Relaxed surfaces of TcSi (Pm-3m)

Miller indices refer to the conventional cell with roughly a = 3.0 Å. A slab's termination, or an adsorbate's site, needn't be the most stable one. Unless it was free, the lattice is the bulk crystal's, which may come from another functional.

A (110) slab (8 Si and 8 Tc atoms), relaxed in r2SCAN:
16
Lattice="2.9469 0 0 0 4.1675 0 0 0 29.0263" pbc="T T F"
Si 1.473 0 7.254
Tc 0 2.084 7.262
Tc 0 0 9.342
Si 1.473 2.084 9.264
Si 1.473 0 11.41
Tc 0 2.084 11.378
Tc 0 0 13.478
Si 1.473 2.084 13.456
Tc 0 2.084 15.548
Si 1.473 0 15.571
Tc 0 0 17.649
Si 1.473 2.084 17.617
Tc 0 2.084 19.684
Si 1.473 0 19.762
Tc 0 0 21.764
Si 1.473 2.084 21.773

A (100) slab (10 Si and 10 Tc atoms), relaxed in r2SCAN:
20
Lattice="4.1675 0 0 0 4.1675 0 0 0 29.1743" pbc="T T F"
Si 2.084 0 7.544
Tc 0 0 8.773
Tc 2.084 2.084 8.773
Si 0 2.084 10.074
Si 2.084 0 10.236
Tc 0 0 11.635
Tc 2.084 2.084 11.635
Si 2.084 0 13.136
Si 0 2.084 13.104
Tc 0 0 14.587
Tc 2.084 2.084 14.587
Si 0 2.084 16.038
Si 2.084 0 16.07
Tc 0 0 17.54
Tc 2.084 2.084 17.54
Si 0 2.084 18.939
Si 2.084 0 19.1
Tc 0 0 20.401
Tc 2.084 2.084 20.401
Si 0 2.084 21.63

A (211) slab (26 Si and 26 Tc atoms), relaxed in r2SCAN:
52
Lattice="5.1041 0 0 0 8.335 0 0 0 30.0797" pbc="T T F"
Si 0.855 0.005 7.371
Tc 3.438 0 7.357
Si 4.385 1.981 8.44
Si 4.386 6.355 8.445
Tc 1.788 2.064 8.502
Tc 1.789 6.277 8.502
Tc 5.012 4.167 9.5
Tc 0.041 0.002 9.733
Si 2.581 0.003 9.65
Si 2.433 4.17 9.687
Si 0.847 2.115 10.81
Tc 3.398 2.077 10.844
Si 0.847 6.221 10.802
Tc 3.401 6.263 10.843
Si 4.265 4.165 11.937
Tc 1.691 4.173 12.041
Si 4.254 0.006 12.066
Tc 1.71 8.328 12.06
Tc 0 2.104 13.221
Si 2.559 2.084 13.237
Tc 5.1 6.231 13.211
Si 2.556 6.249 13.261
Tc 3.406 0.006 14.441
Tc 3.388 4.16 14.427
Si 0.838 8.329 14.445
Si 0.839 4.177 14.474
Tc 1.698 2.077 15.639
Si 4.266 2.09 15.635
Si 4.265 6.242 15.606
Tc 1.716 6.259 15.653
Si 2.545 0 16.843
Si 2.548 4.17 16.819
Tc 0.004 4.188 16.869
Tc 0 8.314 16.858
Si 0.85 2.078 18.014
Tc 3.394 2.091 18.02
Tc 3.413 6.246 18.039
Si 0.84 6.254 18.142
Tc 1.706 0.007 19.235
Tc 1.703 4.156 19.237
Si 4.257 4.198 19.278
Si 4.258 8.303 19.27
Tc 5.064 2.082 20.346
Si 2.523 2.08 20.43
Si 2.671 6.249 20.393
Tc 0.092 6.252 20.58
Tc 3.316 0.02 21.578
Si 0.72 0.102 21.64
Si 0.718 4.064 21.635
Tc 3.315 4.141 21.578
Tc 1.666 2.084 22.723
Si 4.249 2.079 22.709

A (210) slab (24 Si and 24 Tc atoms), relaxed in r2SCAN:
48
Lattice="5.8937 0 0 0 6.5894 0 0 0 30.2546" pbc="T T F"
Si 1.473 6.262 7.453
Tc 3.047 1.425 7.996
Tc 5.794 1.425 7.996
Si 1.473 3.245 8.58
Si 4.42 3.401 8.661
Tc 0.02 5.286 9.176
Tc 2.927 5.286 9.176
Si 4.42 0.616 9.836
Si 1.473 0.729 9.842
Tc 2.949 2.642 10.565
Tc 5.892 2.642 10.565
Si 1.473 4.615 11.1
Si 4.42 4.621 11.167
Tc 0.001 6.586 11.81
Tc 2.946 6.586 11.81
Si 1.473 1.979 12.526
Si 4.42 1.974 12.522
Tc 0.007 3.97 13.147
Tc 2.94 3.97 13.147
Si 1.473 5.943 13.799
Si 4.42 5.944 13.798
Tc 0.001 1.316 14.462
Tc 2.946 1.316 14.462
Si 1.473 3.291 15.143
Si 4.42 3.298 15.111
Tc 2.948 5.274 15.793
Tc 5.893 5.274 15.793
Si 1.473 0.645 16.456
Si 4.42 0.646 16.455
Tc 2.954 2.619 17.108
Tc 5.887 2.619 17.108
Si 1.473 4.615 17.733
Si 4.42 4.61 17.729
Tc 2.948 0.004 18.445
Tc 5.893 0.004 18.445
Si 1.473 1.968 19.088
Si 4.42 1.974 19.155
Tc 0.002 3.947 19.69
Tc 2.945 3.947 19.69
Si 4.42 5.861 20.413
Si 1.473 5.974 20.419
Tc 2.966 1.303 21.079
Tc 5.874 1.303 21.079
Si 1.473 3.188 21.593
Si 4.42 3.344 21.675
Tc 0.1 5.164 22.258
Tc 2.847 5.164 22.258
Si 4.42 0.327 22.801
